Relaxed structures: I4/mmm MoSi2(101) on Pbcn Mo2C(101)

6 cells of MoSi2(101) on 2 of Mo2C(101), with [1-5-1] along [1-1-1]; the film is strained by +3.8% and +1.1% in the plane and −0.9% along its normal. The learned potential PET-MAD placed the film on the substrate, for up to three pairs of terminations. DFT then relaxed up to 6 Å on each side of the interface, with the rest of the substrate held and the rest of the film rigid, and the same atoms of each slab alone.

The interface (28 C, 80 Mo and 48 Si atoms), relaxed in r2SCAN+rVV10:
156
Lattice="6.0462 7.0287 0 -6.0462 7.0287 0 0 0 35.84" pbc="T T F"
C -2.17 8.551 6.541
C 3.876 8.551 6.541
Mo 2.272 2.809 6.686
Mo 2.272 9.838 6.686
Mo -0.677 2.997 6.761
C -0.713 5.011 6.815
Mo -0.677 10.025 6.761
C -0.713 12.04 6.815
Mo -0.863 7.04 7.204
Mo 5.183 7.04 7.204
Mo -3.642 7.233 7.326
Mo 2.405 7.233 7.326
Mo -2.313 4.959 8.227
Mo 3.733 4.959 8.227
Mo 0.727 4.918 8.343
Mo 0.727 11.947 8.343
C 2.268 3.468 8.559
C -5.32 6.984 8.562
C 0.726 6.984 8.562
C 2.268 10.497 8.559
Mo 0.693 2.04 8.799
Mo -2.253 9.009 8.835
Mo 3.794 9.009 8.835
Mo 0.693 9.069 8.799
Mo -3.767 6.823 10.018
Mo 2.279 6.823 10.018
Mo -0.76 6.833 10.054
Mo 5.286 6.833 10.054
C -0.75 1.877 10.332
C -2.28 5.369 10.285
C 3.767 5.369 10.285
C -0.75 8.906 10.332
Mo 2.281 3.92 10.607
Mo -0.728 3.964 10.579
Mo 2.281 10.949 10.607
Mo -0.728 10.993 10.579
Mo 0.737 1.71 11.793
Mo 0.737 8.739 11.793
Mo -2.286 8.772 11.756
Mo 3.76 8.772 11.756
C 0.74 3.792 12.053
C -3.763 7.306 12.053
C 2.284 7.306 12.053
C 0.74 10.821 12.053
Mo 0.737 5.874 12.314
Mo 0.737 12.902 12.314
Mo -2.286 5.84 12.351
Mo 3.76 5.84 12.351
Mo 2.311 10.708 13.425
Mo -0.726 3.659 13.528
Mo 2.269 3.687 13.538
Mo -0.75 10.689 13.523
C -0.719 5.729 13.799
C -2.291 9.247 13.79
C 3.789 9.218 13.755
C -0.745 12.767 13.822
Mo -3.759 7.759 14.132
Mo -0.735 7.822 14.063
Mo 2.292 7.784 14.089
Mo 5.334 7.803 14.077
Mo -2.301 5.625 15.181
Mo 0.74 5.567 15.314
Mo 0.705 12.632 15.336
Mo 3.808 5.57 15.351
C 2.26 11.151 15.41
C 2.265 4.13 15.604
C 0.759 7.675 15.568
Mo -2.285 2.658 15.75
C -5.287 7.636 15.654
Mo 0.675 9.773 15.71
Mo -2.229 9.742 15.817
Mo 0.732 2.675 15.864
Mo 2.388 7.413 16.907
Mo -0.703 7.603 17.04
Mo 5.223 7.477 17.084
C -2.231 6.072 17.192
Mo -3.748 7.546 17.159
C -0.836 2.499 17.312
Mo -0.756 4.531 17.428
Mo -3.664 4.554 17.388
C -0.516 9.63 17.362
Mo 2.141 4.534 17.641
C 3.733 5.979 17.552
Mo -0.73 11.697 17.724
Si 3.489 9.163 18.283
Si -2.237 9.698 18.306
Si 0.77 2.334 18.577
Si 0.939 7.117 18.923
Si -2.115 6.039 19.104
Si 1.06 11.851 19.373
Mo 3.144 6.129 19.683
Mo 0.027 9.486 19.724
Mo -5.819 7.159 19.78
Mo 0.159 4.893 19.865
Mo -2.838 3.774 19.994
Mo -2.944 8.242 19.979
Si 2.337 3.755 20.609
Si -0.72 2.524 20.719
Si 2.281 8.445 20.7
Si -0.899 11.904 20.719
Si -0.738 7.237 20.831
Si -3.761 6.086 20.956
Si 4.465 7.244 21.639
Si -1.609 9.558 21.695
Si -1.553 4.886 21.842
Si 1.452 6.052 21.756
Si -4.666 8.403 21.762
Si 1.376 10.701 21.769
Mo 0.563 3.723 22.714
Mo 3.572 4.905 22.693
Mo 0.555 8.424 22.712
Mo 3.572 9.575 22.73
Mo 0.51 13.089 22.743
Mo -2.452 7.244 22.797
Si -0.332 1.402 23.703
Si -3.354 4.921 23.725
Si -0.301 6.096 23.728
Si 2.719 7.275 23.686
Si -3.337 9.618 23.696
Si -0.339 10.775 23.708
Si -1.176 3.72 24.675
Si 1.848 4.892 24.675
Si 4.871 6.063 24.675
Si -4.199 7.235 24.675
Si -1.175 8.406 24.675
Si 1.848 9.578 24.675
Mo 0.975 2.576 25.635
Mo -2.048 6.09 25.635
Mo 0.975 7.261 25.635
Mo 3.998 8.433 25.635
Mo -2.048 10.776 25.635
Mo 0.975 11.947 25.635
Si 0.105 0.26 26.657
Si -2.918 3.774 26.657
Si 0.105 4.945 26.657
Si 3.128 6.117 26.657
Si -2.918 8.46 26.657
Si 0.105 9.631 26.657
Si -0.747 2.564 27.609
Si 2.276 3.736 27.609
Si -3.77 6.079 27.609
Si -0.747 7.25 27.609
Si 2.276 8.422 27.609
Si -0.747 11.936 27.609
Mo -1.633 4.974 28.511
Mo 1.39 6.145 28.511
Mo 4.413 7.317 28.511
Mo -4.656 8.488 28.511
Mo -1.633 9.659 28.511
Mo 1.39 10.831 28.511
Si 0.514 3.848 29.332
Si 3.537 5.019 29.332
Si -2.509 7.362 29.332
Si 0.514 8.533 29.332
Si 3.537 9.705 29.332
Si 0.514 13.219 29.332

The strained slab of I4/mmm MoSi2(101) alone (24 Mo and 48 Si atoms), relaxed in r2SCAN+rVV10:
72
Lattice="6.0462 7.0287 0 -6.0462 7.0287 0 0 0 24" pbc="T T F"
Si 1.043 2.373 6.822
Si -1.98 5.888 6.822
Si 1.043 7.059 6.822
Si 4.066 8.231 6.822
Si -1.98 10.574 6.822
Si 1.043 11.745 6.822
Mo -2.857 3.614 7.681
Mo 0.166 4.785 7.681
Mo 3.19 5.957 7.681
Mo -5.88 7.128 7.681
Mo -2.857 8.3 7.681
Mo 0.166 9.471 7.681
Si -0.721 2.501 8.579
Si 2.302 3.673 8.579
Si -3.744 6.016 8.579
Si -0.721 7.187 8.579
Si 2.302 8.358 8.579
Si -0.721 11.873 8.579
Si -1.567 4.814 9.532
Si 1.456 5.986 9.532
Si 4.479 7.157 9.532
Si -4.59 8.329 9.532
Si -1.567 9.5 9.532
Si 1.456 10.671 9.532
Mo 0.584 3.656 10.551
Mo 3.608 4.827 10.551
Mo -2.439 7.17 10.551
Mo 0.584 8.342 10.551
Mo 3.608 9.513 10.551
Mo 0.585 13.027 10.551
Si -0.289 1.334 11.507
Si -3.313 4.849 11.507
Si -0.289 6.02 11.507
Si 2.734 7.192 11.507
Si -3.313 9.534 11.507
Si -0.289 10.706 11.507
Si -1.144 3.65 12.481
Si 1.88 4.821 12.481
Si 4.903 5.993 12.481
Si -4.167 7.164 12.481
Si -1.143 8.336 12.481
Si 1.88 9.507 12.481
Mo 1.007 2.505 13.44
Mo -2.016 6.02 13.44
Mo 1.007 7.191 13.44
Mo 4.03 8.363 13.44
Mo -2.016 10.706 13.44
Mo 1.007 11.877 13.44
Si 0.137 0.189 14.462
Si -2.886 3.704 14.462
Si 0.137 4.875 14.462
Si 3.161 6.046 14.462
Si -2.886 8.389 14.462
Si 0.137 9.561 14.462
Si -0.715 2.494 15.414
Si 2.308 3.666 15.414
Si -3.738 6.008 15.414
Si -0.715 7.18 15.414
Si 2.308 8.351 15.414
Si -0.715 11.866 15.414
Mo -1.601 4.903 16.316
Mo 1.422 6.075 16.316
Mo 4.445 7.246 16.316
Mo -4.624 8.418 16.316
Mo -1.601 9.589 16.316
Mo 1.422 10.76 16.316
Si 0.546 3.777 17.137
Si 3.569 4.949 17.137
Si -2.477 7.292 17.137
Si 0.546 8.463 17.137
Si 3.569 9.634 17.137
Si 0.546 13.149 17.137

The interface (28 C, 80 Mo and 48 Si atoms), relaxed in r2SCAN+rVV10:
156
Lattice="6.0462 7.0287 0 -6.0462 7.0287 0 0 0 36" pbc="T T F"
C -2.142 8.5 6.501
C 3.904 8.5 6.501
Mo -0.73 2.897 6.671
C -0.682 4.933 6.709
Mo -0.73 9.925 6.671
C -0.682 11.961 6.709
Mo -0.766 6.962 7.045
Mo 5.28 6.962 7.045
Mo -3.564 7.22 7.186
Mo 2.482 7.22 7.186
Mo -2.325 4.948 8.111
Mo 3.721 4.948 8.111
Mo 0.752 4.888 8.237
Mo 0.752 11.917 8.237
C 2.249 3.489 8.31
C 2.249 10.518 8.31
C -5.286 6.982 8.402
C 0.76 6.982 8.402
Mo 0.732 2.062 8.62
Mo -2.307 9.091 8.617
Mo 0.732 9.091 8.62
Mo 3.739 9.091 8.617
Mo -3.772 6.817 9.854
Mo -0.761 6.837 9.886
Mo 2.274 6.817 9.854
Mo 5.285 6.837 9.886
C -0.757 1.879 10.123
C -2.269 5.366 10.136
C 3.777 5.366 10.136
C -0.757 8.908 10.123
Mo -0.702 3.959 10.389
Mo -0.702 10.988 10.389
Mo 2.293 3.913 10.461
Mo 2.293 10.941 10.461
Mo 0.737 1.71 11.622
Mo 0.737 8.739 11.622
Mo -2.286 8.772 11.585
Mo 3.76 8.772 11.585
C 0.74 3.792 11.883
C -3.763 7.306 11.883
C 2.284 7.306 11.883
C 0.74 10.821 11.883
Mo 0.737 5.874 12.144
Mo 0.737 12.902 12.144
Mo -2.286 5.84 12.18
Mo 3.76 5.84 12.18
Mo 2.272 3.647 13.295
Mo -0.752 3.641 13.378
Mo -0.719 10.651 13.367
Mo 2.274 10.665 13.355
C -0.769 5.719 13.647
C -2.29 9.216 13.585
C 3.759 9.218 13.644
C -0.728 12.748 13.614
Mo -3.761 7.746 13.95
Mo -0.741 7.803 13.913
Mo 2.26 7.777 13.946
Mo 5.324 7.804 13.861
Mo 3.76 5.572 15.03
Mo -2.319 5.636 15.127
Mo 0.657 5.604 15.137
Mo 0.761 12.586 15.088
C 2.2 4.182 15.271
C -5.277 7.64 15.398
C 0.739 7.691 15.448
C 2.255 11.139 15.416
Mo -2.298 9.789 15.578
Mo 0.62 9.788 15.63
Mo 0.75 2.695 15.694
Mo 3.763 9.666 15.707
Mo 5.158 7.418 16.67
Mo 2.247 7.476 16.917
Mo -0.792 7.611 16.869
Mo -3.914 7.327 17.004
C 3.765 6.007 17.078
C -0.828 2.513 17.21
C -2.246 5.998 17.218
C -0.854 9.607 17.248
Mo 2.207 4.684 17.3
Mo -0.697 11.616 17.357
Mo -3.656 4.464 17.45
Mo -0.72 4.58 17.482
Mo -2.938 9.461 18.028
Si 0.289 1.5 18.428
Mo 3.578 9.071 18.534
Si 1.069 8.325 18.981
Si -5.018 5.893 19.06
Si -2.007 6.98 19.086
Si 1.068 3.787 19.3
Si 3.989 4.83 19.35
Mo -1.065 9.418 19.964
Mo -1.083 4.792 20.127
Mo 1.984 5.997 20.096
Mo 5.04 7.076 20.077
Mo -4.09 8.247 20.131
Mo 1.902 10.617 20.104
Si -0.3 2.402 21.021
Si -3.265 5.871 21.012
Si -0.192 7.072 20.951
Si 2.853 8.314 21.013
Si -0.159 11.744 21.04
Si 2.817 3.542 21.091
Si -2.401 3.582 21.971
Si 0.666 4.785 21.994
Si 3.675 5.944 21.992
Si -5.402 7.088 22.02
Si -2.333 8.256 22.008
Si 0.655 9.435 21.986
Mo 1.518 2.384 22.98
Mo -1.504 5.907 22.977
Mo 1.516 7.087 22.971
Mo 4.542 8.234 22.982
Mo -1.498 10.568 22.969
Mo 1.518 11.761 23.004
Si -0.63 3.535 23.948
Si 2.393 4.711 23.966
Si -3.65 7.045 23.958
Si -0.621 8.218 23.954
Si 2.395 9.394 23.959
Si -0.631 12.903 23.965
Si 0.227 1.224 24.926
Si -2.796 4.739 24.926
Si 0.227 5.91 24.926
Si 3.25 7.082 24.926
Si -2.796 9.424 24.926
Si 0.227 10.596 24.926
Mo -1.924 2.369 25.886
Mo 1.099 3.54 25.886
Mo -4.947 5.883 25.886
Mo -1.924 7.054 25.886
Mo 1.099 8.226 25.886
Mo -1.924 11.74 25.886
Si -1.054 4.685 26.908
Si 1.969 5.856 26.908
Si 4.992 7.028 26.908
Si -4.077 8.199 26.908
Si -1.054 9.371 26.908
Si 1.969 10.542 26.908
Si -0.202 2.38 27.86
Si 2.821 3.551 27.86
Si -3.225 5.894 27.86
Si -0.202 7.066 27.86
Si 2.821 8.237 27.86
Si -0.202 11.752 27.86
Mo -2.339 3.485 28.761
Mo 0.684 4.657 28.761
Mo 3.707 5.828 28.761
Mo -5.362 7 28.761
Mo -2.339 8.171 28.761
Mo 0.684 9.342 28.761
Si 1.56 2.268 29.583
Si -1.463 5.783 29.583
Si 1.56 6.954 29.583
Si 4.583 8.126 29.583
Si -1.463 10.469 29.583
Si 1.56 11.64 29.583

The interface (28 C, 80 Mo and 48 Si atoms), relaxed in r2SCAN+rVV10:
156
Lattice="6.0462 7.0287 0 -6.0462 7.0287 0 0 0 38.4" pbc="T T F"
Mo -2.553 5.167 7.572
Mo 3.493 5.167 7.572
Mo 2.345 3.003 8.377
C -0.711 5.082 8.382
C -2.245 8.597 8.364
C 3.801 8.597 8.364
Mo 2.345 10.032 8.377
C -0.711 12.111 8.382
Mo -0.698 2.973 8.463
Mo -0.698 10.002 8.463
Mo -3.634 7.131 8.933
Mo -0.861 7.107 8.948
Mo 2.413 7.131 8.933
Mo 5.185 7.107 8.948
Mo -2.255 4.874 10.047
Mo 0.67 4.881 9.961
Mo 3.791 4.874 10.047
Mo 0.67 11.909 9.961
C -5.281 6.957 10.248
C 0.766 6.957 10.248
C 2.231 3.448 10.338
C 2.231 10.476 10.338
Mo 0.66 2.024 10.516
Mo 0.66 9.053 10.516
Mo -2.287 9.006 10.6
Mo 3.759 9.006 10.6
Mo -3.767 6.833 11.737
Mo 2.279 6.833 11.737
Mo -0.728 6.814 11.761
Mo 5.319 6.814 11.761
C -0.75 1.864 12.059
C -2.28 5.397 12.074
C 3.766 5.397 12.074
C -0.75 8.893 12.059
Mo -0.743 3.953 12.326
Mo -0.743 10.982 12.326
Mo 2.284 3.93 12.356
Mo 2.284 10.958 12.356
Mo 0.737 1.71 13.532
Mo 0.737 8.739 13.532
Mo -2.286 8.772 13.495
Mo 3.76 8.772 13.495
C 0.74 3.792 13.793
C -3.763 7.306 13.793
C 2.284 7.306 13.793
C 0.74 10.821 13.793
Mo 3.77 5.844 14.111
Mo -2.265 5.862 14.072
Mo 0.74 5.876 14.055
Mo 0.746 12.902 14.084
Mo 2.326 3.711 15.216
Mo -0.718 3.633 15.294
Mo -0.704 10.678 15.297
Mo 2.302 10.677 15.26
C -0.728 5.724 15.548
C -2.273 9.247 15.508
C 3.779 9.231 15.577
C -0.733 12.747 15.593
Mo -0.709 7.844 15.768
Mo 2.282 7.778 15.807
Mo 5.322 7.805 15.781
Mo -3.728 7.736 15.868
Mo -2.358 5.599 16.9
Mo 0.78 5.543 16.991
Mo 3.749 5.557 17.07
Mo 0.749 12.563 17.092
C 2.244 4.131 17.316
C -5.247 7.612 17.312
C 0.778 7.666 17.274
C 2.275 11.148 17.348
Mo 0.747 2.667 17.448
Mo -2.333 9.751 17.521
Mo 0.684 9.801 17.539
Mo 3.64 9.633 17.664
Mo 2.351 7.441 18.641
Mo 5.273 7.457 18.689
Mo -0.713 7.596 18.66
C -2.145 6.094 18.835
C -0.715 2.541 18.86
Mo -3.755 7.433 18.872
Mo -0.766 4.571 19.135
C -0.673 9.598 19.09
C 3.625 5.985 19.177
Mo -1.014 11.637 19.537
Si -2.506 9.652 19.994
Si 1.284 12.296 19.971
Si 0.631 2.303 20.343
Si 0.694 6.822 20.534
Si 3.724 8.335 20.557
Si -2.429 5.829 20.664
Mo 2.904 5.95 21.296
Mo 5.97 7.087 21.308
Mo -0.236 9.195 21.302
Mo 2.908 10.557 21.39
Mo -0.117 4.635 21.518
Mo -3.234 8.073 21.59
Si -1.016 11.665 22.18
Si 2.053 3.519 22.277
Si 1.936 8.217 22.297
Si -0.992 2.362 22.365
Si -4.126 5.798 22.433
Si -1.034 7.013 22.391
Si 4.146 7.003 23.247
Si 1.091 10.488 23.177
Si -1.916 4.655 23.338
Si 1.188 5.852 23.335
Si -4.951 8.196 23.35
Si -1.872 9.365 23.274
Mo 3.308 4.689 24.247
Mo 0.268 3.513 24.319
Mo -2.761 7.012 24.339
Mo 0.264 8.209 24.292
Mo 3.276 9.372 24.275
Mo 0.217 12.868 24.257
Si -0.607 10.557 25.244
Si -0.631 1.19 25.261
Si -3.659 4.692 25.259
Si -0.61 5.878 25.265
Si 2.423 7.061 25.256
Si -3.624 9.404 25.255
Si -1.47 3.508 26.227
Si 1.553 4.679 26.227
Si 4.576 5.851 26.227
Si -4.493 7.022 26.227
Si -1.47 8.193 26.227
Si 1.553 9.365 26.227
Mo 0.68 2.363 27.186
Mo -2.343 5.878 27.186
Mo 0.68 7.049 27.186
Mo 3.704 8.22 27.186
Mo -2.343 10.563 27.186
Mo 0.68 11.735 27.186
Si -0.189 4.733 28.209
Si 2.834 5.904 28.209
Si 5.857 7.076 28.209
Si -3.212 8.247 28.209
Si -0.189 9.418 28.209
Si 2.834 10.59 28.209
Si -1.042 2.352 29.161
Si 1.981 3.523 29.161
Si -4.065 5.866 29.161
Si -1.042 7.038 29.161
Si 1.981 8.209 29.161
Si -1.042 11.724 29.161
Mo -1.928 4.761 30.062
Mo 1.096 5.932 30.062
Mo 4.119 7.104 30.062
Mo -4.951 8.275 30.062
Mo -1.928 9.447 30.062
Mo 1.096 10.618 30.062
Si 0.22 3.635 30.884
Si 3.243 4.806 30.884
Si -2.804 7.149 30.884
Si 0.22 8.321 30.884
Si 3.243 9.492 30.884
Si 0.22 13.007 30.884
